Relaxed point defects in MgSiO3 (R-3)

Each is one defect in a periodic cell, named by the atoms that it adds and removes. Nearby atoms may have rearranged, and its site needn't be the most stable one. Unless it was free, the lattice is the bulk crystal's, which may come from another functional.

One interstitial F atom (FMg16O48Si16, charge +1), loosely relaxed in r2SCAN:
81
Lattice="-4.7308 -8.194 0 -9.4616 0 0 -4.7308 -2.7313 -9.0414" pbc="T T T"
Si -14.201 -8.181 -8.936
Si -9.465 -8.18 -8.898
Si -11.858 -4.11 -8.923
Si -7.089 -4.097 -8.949
O -13.236 -9.369 -8.051
O -10.99 -8.352 -8.052
O -13.616 -6.782 -8.053
O -10.901 -5.316 -8.072
O -6.186 -5.324 -8.054
O -8.605 -4.299 -8.099
O -6.49 -2.676 -8.079
O -8.553 -9.403 -8.021
O -15.705 -8.407 -8.026
O -8.863 -6.768 -8.04
O -13.368 -4.303 -8.035
O -11.31 -2.692 -8.023
Mg -9.497 -2.684 -7.497
Mg -7.106 -6.858 -7.131
Mg -11.844 -6.778 -7.127
Mg -4.74 -2.742 -7.117
Mg -11.792 -9.46 -6.511
Mg -14.264 -5.494 -6.459
Mg -16.571 -9.579 -6.388
Mg -9.409 -5.427 -6.437
F -10.849 -4.196 -5.797
O -8.989 -3.377 -5.749
O -7.623 -2.929 -5.599
O -10.089 -9.611 -5.508
O -12.703 -8.04 -5.489
O -7.972 -8.009 -5.514
O -15.151 -6.989 -5.499
O -10.426 -6.953 -5.53
O -7.657 -5.525 -5.474
O -12.805 -2.879 -5.467
O -14.833 -9.58 -5.413
O -12.612 -5.601 -5.438
O -5.501 -3.964 -5.434
Si -9.492 -8.184 -4.65
Si -14.224 -8.162 -4.619
Si -12.036 -4.19 -4.598
Si -6.984 -4.182 -4.551
Si -11.874 -6.864 -4.388
Si -7.121 -6.861 -4.381
Si -4.752 -2.708 -4.369
Si -9.503 -2.623 -4.245
O -10.993 -3.01 -3.608
O -6.195 -8.058 -3.486
O -10.917 -8.05 -3.526
O -13.374 -7.051 -3.477
O -8.647 -7.011 -3.525
O -6.512 -5.453 -3.457
O -11.269 -5.428 -3.542
O -8.513 -3.893 -3.525
O -6.233 -2.942 -3.469
O -8.848 -1.311 -3.46
O -4.159 -1.306 -3.512
O -3.835 -3.944 -3.441
Mg -4.742 -5.487 -2.567
Mg -9.468 -5.439 -2.634
Mg -7.071 -1.361 -2.579
Mg -2.395 -1.392 -2.62
Mg -14.205 -8.189 -1.878
Mg -9.464 -8.178 -1.934
Mg -11.846 -4.124 -1.872
Mg -7.092 -4.091 -1.857
O -12.437 -8.243 -0.989
O -7.7 -8.232 -1.01
O -10.316 -6.653 -0.977
O -5.577 -6.623 -0.996
O -12.76 -5.615 -0.982
O -8.039 -5.607 -1.021
O -10.064 -4.147 -1.016
O -5.316 -4.142 -0.997
O -7.955 -2.538 -0.998
O -3.21 -2.54 -1.037
O -10.397 -1.531 -1.024
O -5.664 -1.489 -0.999
Si -7.087 -6.817 -0.154
Si -11.856 -6.83 -0.11
Si -9.472 -2.735 -0.124
Si -4.73 -2.731 -0.145

One interstitial F atom (FMg16O48Si16, charge +3), loosely relaxed in r2SCAN:
81
Lattice="-4.7308 -8.194 0 -9.4616 0 0 -4.7308 -2.7313 -9.0414" pbc="T T T"
Si -14.198 -8.158 -8.919
Si -9.456 -8.193 -8.902
Si -11.872 -4.111 -8.88
Si -7.059 -4.126 -8.893
Mg -9.455 -2.713 -8.315
O -10.983 -8.33 -8.082
O -13.609 -6.772 -8.053
O -6.478 -2.676 -8.074
O -8.563 -9.416 -8.023
O -13.208 -9.311 -8.041
O -15.708 -8.406 -8.023
O -8.87 -6.792 -8.034
O -10.895 -5.314 -8.036
O -6.165 -5.341 -8.033
O -8.555 -4.355 -7.986
O -13.373 -4.314 -8.027
O -11.32 -2.708 -7.972
Mg -7.114 -6.865 -7.137
Mg -11.855 -6.769 -7.139
Mg -4.725 -2.752 -7.12
Mg -11.739 -9.377 -6.565
Mg -14.247 -5.511 -6.456
Mg -9.462 -5.475 -6.457
Mg -16.554 -9.626 -6.434
O -8.849 -2.833 -5.987
O -7.552 -2.859 -5.705
O -10.067 -9.638 -5.521
O -12.726 -8.061 -5.478
O -7.96 -8.029 -5.523
O -15.154 -6.999 -5.478
O -10.439 -6.993 -5.537
O -12.542 -5.587 -5.468
O -7.7 -5.501 -5.501
F -10.603 -4.137 -5.54
O -5.562 -3.968 -5.455
O -12.783 -2.924 -5.462
O -14.894 -9.626 -5.296
Si -9.491 -8.208 -4.676
Si -14.196 -8.128 -4.569
Si -12.026 -4.207 -4.565
Si -7.02 -4.213 -4.542
Si -11.856 -6.873 -4.379
Si -7.146 -6.877 -4.398
Si -4.755 -2.723 -4.369
Si -9.603 -2.62 -4.117
O -8.599 -3.902 -3.691
O -10.922 -8.075 -3.53
O -6.206 -8.092 -3.491
O -13.372 -7.045 -3.468
O -8.659 -7.024 -3.543
O -6.555 -5.466 -3.456
O -11.287 -5.449 -3.501
O -3.88 -3.973 -3.459
O -11.062 -2.994 -3.471
O -6.29 -2.954 -3.49
O -4.17 -1.327 -3.51
O -8.853 -1.319 -3.424
Mg -4.758 -5.499 -2.564
Mg -9.473 -5.446 -2.632
Mg -7.075 -1.362 -2.548
Mg -2.439 -1.382 -2.547
Mg -9.488 -8.176 -2.036
Mg -14.186 -8.2 -1.832
Mg -11.867 -4.126 -1.837
Mg -7.07 -4.099 -1.817
O -12.423 -8.258 -0.968
O -5.597 -6.635 -1.013
O -12.764 -5.636 -0.982
O -8.051 -5.603 -1.048
O -10.063 -4.158 -1.019
O -5.303 -4.141 -1.004
O -7.94 -2.54 -0.993
O -3.215 -2.538 -0.975
O -10.41 -1.524 -1
O -7.797 -8.237 -0.927
O -10.284 -6.728 -0.905
O -5.606 -1.439 -0.909
Si -7.093 -6.785 -0.162
Si -11.873 -6.837 -0.09
Si -4.727 -2.773 -0.112
Si -9.468 -2.742 -0.115

One interstitial F atom (FMg16O48Si16, charge +2, atomic moments summing to 0.9 μB), loosely relaxed in r2SCAN:
81
Lattice="-4.7308 -8.194 0 -9.4616 0 0 -4.7308 -2.7313 -9.0414" pbc="T T T"
Si -14.204 -8.177 -8.943
Si -9.464 -8.191 -8.906
Si -11.862 -4.117 -8.913
Si -7.079 -4.109 -8.931
O -13.222 -9.339 -8.06
O -10.99 -8.342 -8.073
O -13.622 -6.782 -8.058
O -6.486 -2.671 -8.098
O -8.566 -9.42 -8.028
O -15.707 -8.416 -8.024
O -8.861 -6.791 -8.039
O -10.896 -5.313 -8.041
O -6.175 -5.327 -8.047
O -13.368 -4.316 -8.041
O -8.581 -4.346 -8.037
O -11.327 -2.704 -8
Mg -9.472 -2.71 -7.729
Mg -11.862 -6.781 -7.153
Mg -7.097 -6.856 -7.138
Mg -4.747 -2.767 -7.131
Mg -11.742 -9.409 -6.542
Mg -14.239 -5.506 -6.46
Mg -9.447 -5.527 -6.467
Mg -16.625 -9.592 -6.432
O -8.846 -2.809 -5.822
O -7.482 -2.936 -5.701
F -10.596 -4.152 -5.599
O -10.053 -9.641 -5.521
O -12.743 -8.06 -5.494
O -7.974 -8.009 -5.515
O -15.166 -6.971 -5.483
O -10.446 -7.009 -5.541
O -12.533 -5.586 -5.483
O -7.706 -5.504 -5.487
O -12.769 -2.925 -5.47
O -5.515 -3.989 -5.435
O -14.993 -9.557 -5.292
Si -9.495 -8.213 -4.651
Si -14.231 -8.12 -4.582
Si -12.006 -4.207 -4.578
Si -7.004 -4.201 -4.546
Si -11.863 -6.881 -4.392
Si -7.153 -6.862 -4.385
Si -4.744 -2.735 -4.368
Si -9.566 -2.606 -4.175
O -8.57 -3.893 -3.647
O -10.927 -8.08 -3.53
O -6.208 -8.049 -3.47
O -13.372 -7.032 -3.486
O -8.669 -7.027 -3.53
O -11.274 -5.452 -3.526
O -6.554 -5.457 -3.453
O -3.847 -3.972 -3.454
O -11.027 -3.009 -3.512
O -6.255 -2.962 -3.473
O -8.855 -1.299 -3.453
O -4.162 -1.328 -3.512
Mg -4.758 -5.491 -2.568
Mg -9.473 -5.444 -2.638
Mg -7.074 -1.375 -2.568
Mg -2.419 -1.381 -2.581
Mg -9.482 -8.183 -1.951
Mg -14.198 -8.192 -1.852
Mg -11.86 -4.125 -1.856
Mg -7.075 -4.099 -1.836
O -12.429 -8.255 -0.987
O -7.736 -8.242 -0.987
O -10.314 -6.674 -0.956
O -5.587 -6.622 -1.014
O -12.766 -5.627 -0.984
O -8.048 -5.608 -1.046
O -10.068 -4.154 -1.022
O -5.309 -4.142 -0.997
O -7.952 -2.549 -1.003
O -3.213 -2.541 -1.011
O -10.401 -1.531 -1.021
O -5.649 -1.486 -0.961
Si -7.093 -6.812 -0.172
Si -11.864 -6.836 -0.111
Si -9.477 -2.741 -0.127
Si -4.722 -2.749 -0.132

One interstitial F atom (FMg38O114Si38, charge -1), relaxed in r2SCAN:
191
Lattice="7.0962 9.5597 4.5207 11.827 -1.3657 -4.5207 -4.7308 10.9254 -4.5207" pbc="T T T"
O 7.931 7.984 -8.042
O 5.311 9.591 -8.033
O 8.026 11.078 -8.027
Mg 7.098 9.557 -7.137
Mg 7.085 6.828 -6.435
Mg 4.729 10.918 -6.433
Mg 9.469 10.927 -6.426
O 8.596 4.293 -5.529
O 6.16 5.318 -5.532
O 10.854 5.336 -5.517
O 4.137 6.781 -5.519
O 8.847 6.796 -5.519
O 1.525 8.378 -5.52
O 6.25 8.388 -5.521
O 10.982 8.387 -5.518
O 3.806 9.406 -5.519
O 8.532 9.42 -5.52
O 1.782 10.86 -5.519
O 6.5 10.879 -5.517
O 11.232 10.873 -5.502
O 3.905 12.471 -5.512
O 8.614 12.485 -5.521
O 6.165 13.514 -5.503
O 10.9 13.509 -5.521
O 8.869 14.977 -5.52
Si 7.087 4.1 -4.647
Si 11.803 4.114 -4.644
Si 0.002 8.186 -4.646
Si 4.732 8.191 -4.642
Si 9.459 8.202 -4.645
Si 2.389 12.273 -4.64
Si 7.098 12.293 -4.643
Si 11.823 12.293 -4.642
Si 9.461 16.385 -4.642
Si 11.8 1.354 -4.399
Si 4.727 5.461 -4.399
Si 9.438 5.48 -4.401
Si -2.369 9.53 -4.401
Si 2.367 9.551 -4.395
Si 7.094 9.563 -4.399
Si 11.824 9.568 -4.394
Si 4.739 13.655 -4.394
Si 9.46 13.657 -4.416
Si 11.82 17.748 -4.394
O 8 0.136 -3.522
O 10.268 1.145 -3.523
O 7.689 2.779 -3.523
O 5.661 4.24 -3.54
O 10.346 4.284 -3.524
O 3.212 5.27 -3.52
O 7.922 5.282 -3.529
O 12.677 5.264 -3.506
O 0.593 6.88 -3.539
O 5.326 6.875 -3.524
O 10.044 6.893 -3.522
O -1.44 8.317 -3.529
O 3.294 8.334 -3.52
O 8.02 8.349 -3.521
O 12.746 8.359 -3.512
O 0.844 9.367 -3.522
O 5.576 9.366 -3.52
O 10.301 9.376 -3.52
O -1.788 10.914 -3.524
O 2.979 10.958 -3.522
O 7.689 10.974 -3.521
O 12.415 10.981 -3.51
O 0.971 12.418 -3.523
O 5.666 12.436 -3.51
O 10.386 12.441 -3.521
O 3.23 13.461 -3.512
O 7.945 13.464 -3.521
O 12.671 13.464 -3.521
O 5.334 15.069 -3.521
O 10.051 15.067 -3.521
O 14.779 15.063 -3.522
O 8.023 16.534 -3.521
O 12.748 16.526 -3.52
O 10.301 17.554 -3.509
O 12.222 2.771 -3.439
O -1.414 13.292 -3.436
Mg 14.193 2.731 -2.694
Mg 4.733 2.74 -2.616
Mg 9.478 2.735 -2.62
Mg -2.373 6.826 -2.607
Mg 2.356 6.826 -2.614
Mg 7.097 6.836 -2.607
Mg 11.823 6.828 -2.616
Mg -0.013 10.939 -2.621
Mg 4.741 10.926 -2.606
Mg 9.459 10.932 -2.612
Mg 14.185 10.935 -2.605
Mg 2.366 15.026 -2.617
Mg 7.102 15.021 -2.611
Mg 11.822 15.018 -2.612
Mg 9.456 19.11 -2.605
Mg 4.734 0.001 -1.903
Mg 7.077 4.093 -1.899
Mg 11.825 4.089 -1.907
Mg 0.012 8.181 -1.899
Mg 4.728 8.196 -1.903
Mg 9.466 8.205 -1.914
Mg 14.186 8.199 -1.912
Mg 2.371 12.294 -1.913
Mg 7.1 12.296 -1.908
Mg 11.819 12.294 -1.909
Mg 16.556 12.288 -1.904
Mg -0.007 16.395 -1.905
Mg 4.736 16.379 -1.914
Mg 9.463 16.381 -1.908
Mg 2.366 4.097 -1.828
O 1.344 2.411 -1.081
O 4.344 4.057 -1.087
O 1.412 5.826 -1.084
O 3.88 1.566 -1.014
O 6.213 2.542 -0.996
O 8.867 4.05 -0.997
O -0.587 4.051 -1.014
O 6.291 5.685 -0.996
O 10.987 5.655 -1
O 15.717 5.658 -0.98
O 3.8 6.674 -1.013
O 8.558 6.694 -0.998
O 13.266 6.685 -0.996
O 11.234 8.147 -1
O 15.944 8.137 -0.991
O 1.787 8.205 -0.996
O 6.515 8.163 -1.008
O 3.895 9.77 -0.998
O 8.621 9.76 -1.01
O 13.338 9.755 -0.999
O 1.438 10.803 -0.992
O 6.174 10.789 -0.999
O 10.899 10.781 -0.999
O 15.61 10.78 -0.998
O 8.87 12.247 -0.999
O 13.588 12.244 -1
O 4.143 12.251 -0.999
O 1.52 13.847 -0.997
O 6.251 13.85 -0.999
O 10.977 13.851 -0.999
O 3.802 14.876 -1.001
O 8.535 14.873 -0.999
O 1.767 16.337 -1
O 6.506 16.333 -1.01
O 3.883 17.921 -0.998
O 6.176 18.955 -1.008
Si 2.362 1.336 -0.121
Si 4.758 5.475 -0.122
Si 9.469 5.461 -0.125
Si 16.53 9.549 -0.119
Si 2.368 9.589 -0.119
Si 7.102 9.566 -0.126
Si 11.823 9.56 -0.121
Si 4.731 13.66 -0.121
Si 9.461 13.657 -0.105
Si 2.359 17.748 -0.125
F 2.376 4.101 -0.001
Si 4.755 2.714 0.121
Si 7.123 6.841 0.12
Si 11.83 6.829 0.122
Si 2.368 6.858 0.124
Si 4.736 10.931 0.126
Si 9.461 10.929 0.122
Si 14.184 10.928 0.125
Si 2.363 15.019 0.122
Si 7.098 15.021 0.122
O 5.314 4.143 1.014
O 8.043 5.609 0.999
O 10.316 6.634 0.999
O 5.635 6.652 0.997
O 12.419 8.242 1.001
O 2.952 8.291 0.998
O 7.71 8.252 0.992
O 5.657 9.705 0.998
O 10.387 9.705 0.998
O 7.936 10.731 0.983
O 12.666 10.734 1
O 3.212 10.759 0.999
O 5.327 12.343 1
O 10.052 12.337 1.001
O 3.292 13.803 1.001
O 8.022 13.805 1
O 5.575 14.832 0.997
O 3.387 5.79 1.088
Mg 4.724 8.176 1.9
Mg 9.467 8.19 1.913
Mg 7.102 12.286 1.907
Mg 7.101 9.576 2.621
O 6.168 8.049 3.523
O 8.874 9.465 3.524
O 6.193 11.102 3.525

N in place of one O atom (Mg16NO47Si16, charge +1, atomic moments summing to 1.5 μB), loosely relaxed in r2SCAN:
80
Lattice="-4.7308 -8.194 0 -9.4616 0 0 -4.7308 -2.7313 -9.0414" pbc="T T T"
Si -14.181 -8.196 -8.927
Si -9.451 -8.205 -8.921
Si -11.819 -4.103 -8.909
Si -7.081 -4.097 -8.933
O -8.834 -6.793 -8.068
O -6.162 -5.319 -8.055
O -8.598 -4.303 -8.058
O -13.243 -9.402 -8.047
O -8.52 -9.419 -8.038
O -15.694 -8.406 -8.04
O -10.967 -8.386 -8.043
O -13.601 -6.785 -8.049
O -10.885 -5.327 -8.035
O -13.339 -4.295 -8.039
O -11.216 -2.705 -8.015
O -6.499 -2.687 -8.045
Mg -7.062 -6.853 -7.156
Mg -9.403 -2.722 -7.187
Mg -11.841 -6.835 -7.14
Mg -4.73 -2.731 -7.141
Mg -9.384 -5.569 -6.528
Mg -14.225 -5.458 -6.453
Mg -16.562 -9.564 -6.424
Mg -11.819 -9.553 -6.441
N -10.461 -3.996 -5.596
O -14.778 -9.653 -5.504
O -10.069 -9.595 -5.513
O -12.681 -8.016 -5.513
O -7.95 -7.998 -5.526
O -15.126 -6.985 -5.532
O -10.403 -6.958 -5.525
O -12.488 -5.536 -5.507
O -7.685 -5.508 -5.532
O -5.59 -3.895 -5.519
O -12.784 -2.876 -5.509
O -8.045 -2.875 -5.51
Si -14.194 -8.163 -4.636
Si -9.467 -8.184 -4.64
Si -11.958 -4.129 -4.604
Si -7.094 -4.109 -4.648
Si -11.836 -6.84 -4.399
Si -7.105 -6.831 -4.405
Si -4.769 -2.707 -4.396
Si -9.376 -2.633 -4.317
O -10.94 -2.931 -3.573
O -6.166 -8.052 -3.533
O -10.9 -8.033 -3.519
O -13.352 -7.01 -3.519
O -8.618 -7.017 -3.529
O -11.249 -5.403 -3.533
O -6.513 -5.415 -3.528
O -8.564 -3.958 -3.547
O -3.834 -3.932 -3.491
O -6.278 -2.921 -3.519
O -8.835 -1.27 -3.481
O -4.148 -1.313 -3.519
Mg -9.469 -5.473 -2.608
Mg -4.747 -5.469 -2.599
Mg -2.366 -1.362 -2.621
Mg -7.061 -1.348 -2.579
Mg -14.179 -8.186 -1.884
Mg -9.446 -8.191 -1.901
Mg -11.823 -4.112 -1.878
Mg -7.09 -4.099 -1.897
O -12.404 -8.245 -0.981
O -7.674 -8.242 -1.006
O -10.299 -6.642 -0.999
O -5.569 -6.635 -1.001
O -12.746 -5.624 -1
O -8.017 -5.611 -1.008
O -10.046 -4.147 -1.009
O -5.314 -4.146 -1.004
O -7.93 -2.541 -0.997
O -3.198 -2.537 -1.023
O -10.377 -1.519 -1.012
O -5.647 -1.514 -0.995
Si -4.713 -2.736 -0.151
Si -11.814 -6.833 -0.116
Si -7.085 -6.826 -0.129
Si -9.451 -2.736 -0.128

N in place of one O atom (Mg16NO47Si16, charge +3), loosely relaxed in r2SCAN:
80
Lattice="-4.7308 -8.194 0 -9.4616 0 0 -4.7308 -2.7313 -9.0414" pbc="T T T"
Si -14.186 -8.189 -8.931
Si -9.466 -8.209 -8.909
Si -11.853 -4.118 -8.911
Si -7.084 -4.115 -8.927
O -13.225 -9.368 -8.062
O -15.708 -8.413 -8.066
O -10.976 -8.383 -8.054
O -13.609 -6.786 -8.055
O -8.848 -6.804 -8.063
O -6.171 -5.333 -8.061
O -6.506 -2.692 -8.072
O -8.545 -9.428 -8.044
O -10.886 -5.3 -8.004
O -13.362 -4.307 -8.046
O -8.592 -4.348 -8.041
O -11.292 -2.709 -8.025
Mg -9.449 -2.723 -7.583
Mg -7.074 -6.868 -7.17
Mg -11.836 -6.826 -7.175
Mg -4.75 -2.743 -7.17
Mg -16.586 -9.593 -6.47
Mg -11.798 -9.507 -6.507
Mg -9.402 -5.555 -6.533
Mg -14.218 -5.469 -6.475
O -14.66 -9.607 -5.725
O -7.989 -2.877 -5.665
O -10.056 -9.608 -5.533
O -12.657 -8.009 -5.502
O -7.937 -8.021 -5.535
O -15.118 -7.003 -5.546
O -10.387 -6.948 -5.52
O -12.432 -5.488 -5.521
O -7.717 -5.502 -5.511
O -5.595 -3.893 -5.533
O -12.715 -2.92 -5.463
N -9.455 -2.783 -5.476
Si -9.453 -8.192 -4.655
Si -14.16 -8.126 -4.633
Si -7.055 -4.165 -4.636
Si -12.141 -4.181 -4.481
Si -11.805 -6.856 -4.413
Si -7.106 -6.865 -4.415
Si -4.826 -2.69 -4.394
Si -9.508 -2.778 -3.734
O -6.145 -8.106 -3.57
O -11.247 -5.369 -3.558
O -6.348 -2.92 -3.553
O -10.891 -8.031 -3.522
O -8.601 -7.056 -3.526
O -13.335 -7.015 -3.527
O -6.498 -5.447 -3.543
O -3.962 -3.961 -3.452
O -11.092 -2.975 -3.466
O -4.183 -1.337 -3.517
O -8.545 -4.034 -3.438
O -8.879 -1.317 -3.425
Mg -9.484 -5.578 -2.557
Mg -4.78 -5.52 -2.557
Mg -7.047 -1.334 -2.556
Mg -2.447 -1.319 -2.571
Mg -9.472 -8.218 -1.915
Mg -7.083 -4.126 -1.859
Mg -14.197 -8.192 -1.843
Mg -11.866 -4.118 -1.769
O -12.42 -8.262 -1.003
O -7.714 -8.251 -0.996
O -10.31 -6.673 -0.991
O -5.592 -6.641 -1.015
O -12.774 -5.649 -1.012
O -8.034 -5.624 -1.029
O -10.052 -4.153 -1.028
O -5.326 -4.153 -0.993
O -7.947 -2.557 -1.007
O -3.226 -2.531 -1.017
O -10.395 -1.545 -1.036
O -5.661 -1.515 -0.975
Si -7.093 -6.825 -0.152
Si -11.85 -6.847 -0.131
Si -4.728 -2.755 -0.142
Si -9.464 -2.745 -0.12

N in place of one O atom (Mg16NO47Si16, charge +2, atomic moments summing to 0.7 μB), loosely relaxed in r2SCAN:
80
Lattice="-4.7308 -8.194 0 -9.4616 0 0 -4.7308 -2.7313 -9.0414" pbc="T T T"
Si -14.157 -8.211 -8.961
Si -7.089 -4.113 -8.958
Si -9.493 -8.189 -8.934
Si -11.839 -4.272 -8.891
O -13.237 -9.399 -8.066
O -8.484 -9.393 -8.068
O -13.632 -6.809 -8.076
O -8.821 -6.812 -8.105
O -10.906 -5.486 -8.121
O -6.183 -5.346 -8.077
O -8.603 -4.336 -8.085
O -15.694 -8.514 -8.04
O -10.974 -8.399 -8.047
O -13.349 -4.341 -8.029
O -6.515 -2.703 -8.043
O -11.147 -3.161 -7.262
Mg -7.077 -6.874 -7.152
Mg -9.213 -2.731 -7.168
Mg -4.723 -2.71 -7.156
Mg -11.887 -6.869 -7.124
Mg -9.424 -5.559 -6.537
Mg -14.266 -5.437 -6.457
Mg -11.805 -9.524 -6.42
Mg -16.537 -9.546 -6.343
N -10.723 -3.92 -6.13
O -14.731 -9.593 -5.462
O -10.105 -9.565 -5.494
O -12.684 -7.993 -5.503
O -7.96 -7.989 -5.522
O -15.141 -6.964 -5.54
O -10.413 -6.955 -5.535
O -12.521 -5.522 -5.546
O -7.721 -5.497 -5.533
O -5.632 -3.877 -5.53
O -8.082 -2.867 -5.5
O -12.877 -2.81 -5.512
Si -11.971 -4.07 -4.719
Si -7.113 -4.112 -4.651
Si -9.485 -8.166 -4.637
Si -14.194 -8.113 -4.626
Si -11.836 -6.799 -4.416
Si -7.121 -6.82 -4.409
Si -4.792 -2.69 -4.401
Si -9.342 -2.552 -4.267
O -10.933 -2.921 -3.704
O -11.214 -5.338 -3.641
O -10.915 -7.984 -3.497
O -6.158 -8.024 -3.53
O -13.34 -6.974 -3.505
O -8.625 -7.01 -3.53
O -6.537 -5.404 -3.536
O -8.576 -3.922 -3.544
O -3.823 -3.916 -3.531
O -6.286 -2.92 -3.516
O -4.18 -1.295 -3.503
O -8.804 -1.227 -3.414
Mg -9.477 -5.458 -2.661
Mg -2.367 -1.345 -2.662
Mg -4.767 -5.433 -2.645
Mg -7.002 -1.349 -2.587
Mg -11.825 -4.067 -1.999
Mg -9.434 -8.184 -1.908
Mg -7.105 -4.107 -1.918
Mg -14.139 -8.186 -1.848
O -12.763 -5.571 -1.09
O -3.2 -2.537 -1.064
O -7.673 -8.245 -1.012
O -10.315 -6.638 -1.015
O -5.553 -6.645 -0.995
O -8.018 -5.622 -1.027
O -10.076 -4.169 -1.031
O -5.319 -4.158 -1.047
O -7.96 -2.535 -1.028
O -10.378 -1.524 -1.022
O -5.656 -1.497 -0.943
O -12.282 -8.229 -0.713
Si -11.863 -6.65 -0.22
Si -4.698 -2.768 -0.176
Si -7.078 -6.841 -0.139
Si -9.493 -2.761 -0.14

N in place of one O atom (Mg38NO113Si38, charge -1), relaxed in r2SCAN:
190
Lattice="7.0962 9.5597 4.5207 11.827 -1.3657 -4.5207 -4.7308 10.9254 -4.5207" pbc="T T T"
O 7.943 8.008 -8.044
O 5.297 9.583 -8.011
O 8.069 11.089 -8.011
Mg 7.09 9.585 -7.165
Mg 4.729 10.938 -6.466
Mg 7.096 6.84 -6.435
Mg 9.463 10.927 -6.434
O 8.621 4.287 -5.518
O 6.17 5.325 -5.52
O 10.903 5.343 -5.508
O 4.137 6.787 -5.519
O 8.865 6.786 -5.52
O 1.523 8.388 -5.519
O 6.251 8.391 -5.519
O 10.982 8.393 -5.519
O 3.804 9.422 -5.519
O 8.535 9.417 -5.521
O 1.774 10.882 -5.518
O 6.5 10.881 -5.519
O 11.235 10.881 -5.518
O 3.887 12.487 -5.514
O 8.618 12.486 -5.516
O 6.171 13.522 -5.508
O 10.9 13.513 -5.519
O 8.866 14.974 -5.518
Si 7.096 4.098 -4.645
Si 11.835 4.102 -4.639
Si 0.003 8.193 -4.642
Si 4.732 8.202 -4.646
Si 9.46 8.199 -4.645
Si 2.372 12.294 -4.643
Si 7.095 12.293 -4.646
Si 11.827 12.295 -4.643
Si 9.461 16.385 -4.642
Si 11.796 1.332 -4.43
Si 4.731 5.468 -4.397
Si 9.466 5.469 -4.397
Si -2.359 9.57 -4.398
Si 2.368 9.564 -4.401
Si 7.095 9.565 -4.407
Si 11.828 9.564 -4.397
Si 4.733 13.659 -4.397
Si 9.46 13.656 -4.4
Si 11.819 17.763 -4.39
O 8.015 0.15 -3.527
O 10.295 1.194 -3.463
O 7.681 2.789 -3.517
O 12.414 2.786 -3.525
O 5.655 4.253 -3.517
O 10.388 4.265 -3.509
O 3.209 5.275 -3.52
O 7.941 5.278 -3.524
O 12.68 5.281 -3.517
O 0.596 6.875 -3.519
O 5.323 6.881 -3.521
O 10.051 6.887 -3.518
O -1.437 8.34 -3.521
O 3.294 8.344 -3.522
O 8.022 8.346 -3.524
O 12.754 8.344 -3.52
O 0.849 9.369 -3.52
O 5.576 9.371 -3.522
O 10.308 9.373 -3.522
O -1.755 10.971 -3.519
O 2.961 10.974 -3.521
O 7.689 10.975 -3.525
O 12.422 10.977 -3.52
O 0.942 12.442 -3.517
O 5.66 12.441 -3.518
O 10.389 12.437 -3.521
O -1.486 13.467 -3.506
O 3.216 13.469 -3.517
O 7.942 13.463 -3.518
O 12.673 13.467 -3.522
O 5.322 15.075 -3.518
O 10.05 15.063 -3.517
O 14.789 15.073 -3.522
O 8.017 16.531 -3.521
O 12.754 16.529 -3.519
O 10.296 17.546 -3.513
Mg 4.73 2.734 -2.609
Mg 9.46 2.744 -2.613
Mg 14.182 2.725 -2.629
Mg -2.362 6.822 -2.605
Mg 2.368 6.836 -2.608
Mg 7.096 6.834 -2.614
Mg 11.826 6.831 -2.611
Mg 0.006 10.932 -2.613
Mg 4.732 10.931 -2.615
Mg 9.459 10.926 -2.614
Mg 14.195 10.935 -2.602
Mg 2.372 15.028 -2.609
Mg 7.095 15.021 -2.609
Mg 11.827 15.025 -2.612
Mg 9.472 19.125 -2.622
Mg 4.733 0.002 -1.908
Mg 2.364 4.11 -1.906
Mg 7.098 4.103 -1.912
Mg 11.829 4.093 -1.917
Mg 0.002 8.202 -1.908
Mg 4.735 8.203 -1.909
Mg 9.462 8.195 -1.912
Mg 14.188 8.198 -1.902
Mg 2.366 12.295 -1.91
Mg 7.098 12.295 -1.909
Mg 11.822 12.294 -1.907
Mg 16.586 12.26 -1.891
Mg -0.001 16.39 -1.909
Mg 4.734 16.395 -1.905
Mg 9.46 16.39 -1.909
O 3.906 1.561 -0.991
O 1.504 2.617 -0.982
O 6.18 2.593 -0.997
O -0.575 4.119 -1.008
O 4.148 4.058 -1
O 8.868 4.054 -0.996
O 15.708 5.643 -0.992
O 1.534 5.679 -0.998
O 6.256 5.661 -0.999
O 10.982 5.655 -0.997
O 3.813 6.693 -0.997
O 8.538 6.684 -1
O 13.262 6.681 -0.997
O 6.511 8.148 -1.009
O 11.231 8.146 -0.998
O 15.936 8.121 -0.988
O 1.777 8.159 -0.999
O 3.882 9.761 -1.008
O 8.618 9.752 -1.015
O 13.33 9.753 -1.003
O 1.438 10.786 -0.998
O 6.17 10.783 -1.015
O 10.897 10.78 -1.004
O 15.585 10.796 -1.001
O 4.135 12.248 -1.013
O 8.874 12.248 -1.009
O 13.581 12.256 -0.992
O 1.52 13.852 -0.999
O 6.251 13.856 -1.008
O 10.981 13.857 -0.999
O 3.805 14.88 -1.002
O 8.535 14.878 -0.996
O 1.774 16.339 -0.999
O 6.508 16.342 -0.999
O 3.887 17.95 -0.999
O 6.178 18.969 -1.001
Si 16.608 9.572 -0.173
Si 2.371 1.385 -0.116
Si 4.736 5.469 -0.122
Si 9.462 5.466 -0.121
Si 2.37 9.568 -0.121
Si 7.097 9.566 -0.125
Si 11.825 9.562 -0.123
Si 4.731 13.657 -0.125
Si 9.46 13.656 -0.12
Si 2.362 17.759 -0.124
Si 4.742 2.736 0.125
Si 2.371 6.836 0.124
Si 7.098 6.836 0.122
Si 11.826 6.828 0.124
Si 4.735 10.931 0.117
Si 9.462 10.927 0.115
Si 14.197 10.922 0.125
Si 2.368 15.026 0.124
Si 7.096 15.017 0.127
O 5.336 4.153 0.999
O 3.297 5.612 0.999
O 8.024 5.615 1
O 5.578 6.644 0.999
O 10.306 6.64 1.001
O 2.963 8.247 0.999
O 7.691 8.245 0.995
O 12.42 8.24 0.999
O 5.653 9.697 0.967
O 10.389 9.706 0.995
O 3.212 10.739 0.996
O 7.952 10.733 0.975
O 12.668 10.735 1
O 10.061 12.34 0.989
O 5.323 12.351 0.972
O 3.291 13.807 0.996
O 8.021 13.793 0.998
O 5.576 14.834 0.993
Mg 4.736 8.21 1.923
Mg 9.457 8.203 1.912
Mg 7.086 12.253 1.944
Mg 7.095 9.578 2.64
O 6.163 8.035 3.52
O 8.895 9.515 3.523
N 6.264 11.146 3.5
